Relaxed surfaces of Zr7S6C3 (P-31m)

Miller indices refer to the conventional cell with roughly a = 6.0 Å, c = 9.2 Å. A slab's termination, or an adsorbate's site, needn't be the most stable one. Unless it was free, the lattice is the bulk crystal's, which may come from another functional.

A (0001) slab (3 C, 6 S and 7 Zr atoms), relaxed in RPBE with the first 7 atoms held:
16
Lattice="6.0512 0 0 -3.0256 5.2405 0 0 0 22.4723" pbc="T T F"
Zr 0 0 6.745
S 2.14 0 7.731
S -1.07 1.854 7.731
S 1.955 3.387 7.731
Zr 4.034 0 9.498
Zr 1.009 1.747 9.498
Zr -2.017 3.493 9.498
C 0 0 10.739
C 3.026 1.747 10.721
C 0 3.494 10.721
Zr 2.018 0 12.096
Zr -1.009 1.748 12.096
Zr 2.017 3.493 12.096
S 4.033 0 13.658
S 1.009 1.748 13.658
S -2.017 3.493 13.658

A (0001) slab (3 C, 6 S and 7 Zr atoms), relaxed in RPBE with the first 9 atoms held:
16
Lattice="6.0512 0 0 -3.0256 5.2405 0 0 0 22.4723" pbc="T T F"
S 4.034 0 6.297
S 1.009 1.747 6.297
S -2.017 3.493 6.297
Zr 2.019 0 7.86
Zr -1.01 1.749 7.86
Zr 2.016 3.492 7.86
C 0 0 9.212
C 3.026 1.747 9.212
C 0 3.494 9.212
Zr 4.059 0 10.45
Zr 0.996 1.725 10.45
Zr -2.03 3.515 10.45
S 2.144 0 12.223
S -1.072 1.857 12.223
S 1.953 3.384 12.223
Zr 0 0 13.204

A (0001) slab with CO added as an adsorbate (4 C, 1 O, 6 S and 7 Zr atoms), relaxed in RPBE with the first 9 atoms held:
18
Lattice="6.0512 0 0 -3.0256 5.2405 0 0 0 22.4723" pbc="T T F"
S 4.034 0 6.297
S 1.009 1.747 6.297
S -2.017 3.493 6.297
Zr 2.019 0 7.86
Zr -1.01 1.749 7.86
Zr 2.016 3.492 7.86
C 0 0 9.212
C 3.026 1.747 9.212
C 0 3.494 9.212
Zr 4.043 0 10.448
Zr 1.004 1.738 10.448
Zr -2.021 3.5 10.448
S 2.103 0.001 12.2
S -1.053 1.824 12.199
S 1.974 3.42 12.2
Zr -0.001 0.003 13.358
C -0.017 0.051 15.622
O -0.025 0.074 16.787
